Relaxed surfaces of La3Ga14Pb2 (I4/mmm)

Miller indices refer to the conventional cell with roughly a = 4.4 Å, c = 43.9 Å. A slab's termination, or an adsorbate's site, needn't be the most stable one. Unless it was free, the lattice is the bulk crystal's, which may come from another functional.

A (001) slab (14 Ga, 3 La and 2 Pb atoms), relaxed in r2SCAN:
19
Lattice="4.3992 0 0 0 4.3992 0 0 0 35.176" pbc="T T F"
Pb 0 0 7.84
Ga 2.2 0 9.717
Ga 0 2.2 9.717
Ga 2.2 2.2 11.168
La 0 0 12.287
Ga 2.2 2.2 13.621
Ga 2.2 0 14.987
Ga 0 2.2 14.987
Ga 0 0 16.355
La 2.2 2.2 17.588
Ga 0 0 18.821
Ga 2.2 0 20.189
Ga 0 2.2 20.189
Ga 2.2 2.2 21.555
La 0 0 22.889
Ga 2.2 2.2 24.008
Ga 2.2 0 25.459
Ga 0 2.2 25.459
Pb 0 0 27.336

A (001) slab with O added as an adsorbate (28 Ga, 6 La, 1 O and 4 Pb atoms), relaxed in r2SCAN with the first 30 atoms held:
39
Lattice="4.3992 4.3992 0 -4.3992 4.3992 0 0 0 35.176" pbc="T T F"
Pb 0 0 6.59
Pb 0 4.399 6.59
Ga 0 2.2 8.467
Ga -2.2 4.399 8.467
Ga 2.2 4.399 8.467
Ga 0 6.599 8.467
Ga -2.2 2.2 9.918
Ga 2.2 2.2 9.918
La 0 0 11.037
La 0 4.399 11.037
Ga -2.2 2.2 12.371
Ga 2.2 2.2 12.371
Ga 0 2.2 13.737
Ga -2.2 4.399 13.737
Ga 2.2 4.399 13.737
Ga 0 6.599 13.737
Ga 0 0 15.105
Ga 0 4.399 15.105
La -2.2 2.2 16.338
La 2.2 2.2 16.338
Ga 0 0 17.571
Ga 0 4.399 17.571
Ga 0 2.2 18.939
Ga -2.2 4.399 18.939
Ga 2.2 4.399 18.939
Ga 0 6.599 18.939
Ga -2.2 2.2 20.305
Ga 2.2 2.2 20.305
La 0 0 21.639
La 0 4.399 21.639
Ga 2.2 6.434 22.82
Ga -2.2 6.545 22.801
Ga -2.2 4.29 24.028
Ga 0.044 2.43 24.264
Ga 2.2 4.302 24.309
Ga -0.044 6.829 24.264
O -2.2 4.422 25.852
Pb -0.036 0.426 26.301
Pb 0.036 4.825 26.301

A (001) slab (28 Ga, 6 La and 4 Pb atoms), relaxed in r2SCAN with the first 30 atoms held:
38
Lattice="4.3992 4.3992 0 -4.3992 4.3992 0 0 0 35.176" pbc="T T F"
Pb 0 0 6.59
Pb 0 4.399 6.59
Ga 0 2.2 8.467
Ga -2.2 4.399 8.467
Ga 2.2 4.399 8.467
Ga 0 6.599 8.467
Ga -2.2 2.2 9.918
Ga 2.2 2.2 9.918
La 0 0 11.037
La 0 4.399 11.037
Ga -2.2 2.2 12.371
Ga 2.2 2.2 12.371
Ga 0 2.2 13.737
Ga -2.2 4.399 13.737
Ga 2.2 4.399 13.737
Ga 0 6.599 13.737
Ga 0 0 15.105
Ga 0 4.399 15.105
La -2.2 2.2 16.338
La 2.2 2.2 16.338
Ga 0 0 17.571
Ga 0 4.399 17.571
Ga 0 2.2 18.939
Ga -2.2 4.399 18.939
Ga 2.2 4.399 18.939
Ga 0 6.599 18.939
Ga -2.2 2.2 20.305
Ga 2.2 2.2 20.305
La 0 0 21.639
La 0 4.399 21.639
Ga 2.188 2.198 22.756
Ga 2.186 6.597 22.758
Ga -0.01 2.205 24.213
Ga -2.176 4.399 24.215
Ga 2.222 4.398 24.214
Ga -0.01 6.604 24.217
Pb -4.37 4.408 26.099
Pb 0.031 4.403 26.099
